Relaxed surfaces of N32Ga27Al5AgCd7 (P3m1)

Miller indices refer to the conventional cell with roughly a = 3.2 Å, c = 101.8 Å. A slab's termination, or an adsorbate's site, needn't be the most stable one. Unless it was free, the lattice is the bulk crystal's, which may come from another functional.

A (0001) slab (1 Ag, 5 Al, 7 Cd, 27 Ga and 32 N atoms), relaxed in r2SCAN with the first 68 atoms held:
72
Lattice="3.1699 0 0 -1.5849 2.7452 0 0 0 113.7288" pbc="T T F"
Cd 0 0 11.904
N 0 0 14.087
Ga 0 1.83 14.705
N 0 1.83 16.667
Ga 0 0 17.304
N 0 0 19.26
Ga 0 1.83 19.903
N 0 1.83 21.864
Al 0 0 22.434
N 0 0 24.326
Ga 0 1.83 24.978
N 0 1.83 26.932
Ga 0 0 27.573
N 0 0 29.528
Ga 0 1.83 30.169
N 0 1.83 32.125
Ga 0 0 32.765
N 0 0 34.721
Ga 0 1.83 35.365
N 0 1.83 37.326
Al 0 0 37.895
N 0 0 39.787
Ga 0 1.83 40.439
N 0 1.83 42.394
Ga 0 0 43.034
N 0 0 44.99
Ga 0 1.83 45.631
N 0 1.83 47.586
Ga 0 0 48.227
N 0 0 50.182
Ga 0 1.83 50.826
N 0 1.83 52.788
Al 0 0 53.357
N 0 0 55.249
Ga 0 1.83 55.901
N 0 1.83 57.856
Ga 0 0 58.496
N 0 0 60.452
Ga 0 1.83 61.093
N 0 1.83 63.048
Ga 0 0 63.689
N 0 0 65.644
Ga 0 1.83 66.288
N 0 1.83 68.249
Al 0 0 68.819
N 0 0 70.711
Ga 0 1.83 71.363
N 0 1.83 73.317
Ga 0 0 73.958
N 0 0 75.913
Ga 0 1.83 76.554
N 0 1.83 78.509
Ga 0 0 79.15
N 0 0 81.105
Ga 0 1.83 81.749
N 0 1.83 83.71
Al 0 0 84.279
N 0 0 86.171
Ga 0 1.83 86.823
N 0 1.83 88.778
Ga 0 0 89.418
N 0 0 91.374
Ga 0 1.83 92.015
N 0 1.83 93.973
Ga 0 0 94.672
Ag 1.585 0.915 96.906
Cd 0 0 99.192
Cd 1.585 0.915 101.661
Cd 0 0 6.947
Cd 1.585 0.915 9.504
Cd 0 0 104.168
Cd 1.585 0.915 106.803

A (0001) slab (1 Ag, 5 Al, 7 Cd, 27 Ga and 32 N atoms), relaxed in r2SCAN with the first 68 atoms held:
72
Lattice="3.1699 0 0 -1.5849 2.7452 0 0 0 113.7137" pbc="T T F"
Cd 1.585 0.915 12
Cd 0 0 14.325
N 0 0 16.509
Ga 0 1.83 17.127
N 0 1.83 19.088
Ga 0 0 19.725
N 0 0 21.682
Ga 0 1.83 22.325
N 0 1.83 24.286
Al 0 0 24.856
N 0 0 26.748
Ga 0 1.83 27.4
N 0 1.83 29.354
Ga 0 0 29.995
N 0 0 31.95
Ga 0 1.83 32.591
N 0 1.83 34.546
Ga 0 0 35.187
N 0 0 37.142
Ga 0 1.83 37.786
N 0 1.83 39.747
Al 0 0 40.317
N 0 0 42.209
Ga 0 1.83 42.861
N 0 1.83 44.816
Ga 0 0 45.456
N 0 0 47.412
Ga 0 1.83 48.052
N 0 1.83 50.008
Ga 0 0 50.649
N 0 0 52.604
Ga 0 1.83 53.248
N 0 1.83 55.209
Al 0 0 55.779
N 0 0 57.671
Ga 0 1.83 58.323
N 0 1.83 60.277
Ga 0 0 60.918
N 0 0 62.873
Ga 0 1.83 63.514
N 0 1.83 65.47
Ga 0 0 66.11
N 0 0 68.066
Ga 0 1.83 68.71
N 0 1.83 70.671
Al 0 0 71.24
N 0 0 73.132
Ga 0 1.83 73.784
N 0 1.83 75.739
Ga 0 0 76.379
N 0 0 78.335
Ga 0 1.83 78.975
N 0 1.83 80.931
Ga 0 0 81.571
N 0 0 83.527
Ga 0 1.83 84.17
N 0 1.83 86.131
Al 0 0 86.701
N 0 0 88.593
Ga 0 1.83 89.245
N 0 1.83 91.199
Ga 0 0 91.84
N 0 0 93.796
Ga 0 1.83 94.437
N 0 1.83 96.395
Ga 0 0 97.094
Ag 1.585 0.915 99.327
Cd 0 0 101.613
Cd 1.585 0.915 6.952
Cd 0 0 9.552
Cd 1.585 0.915 104.166
Cd 0 0 106.793
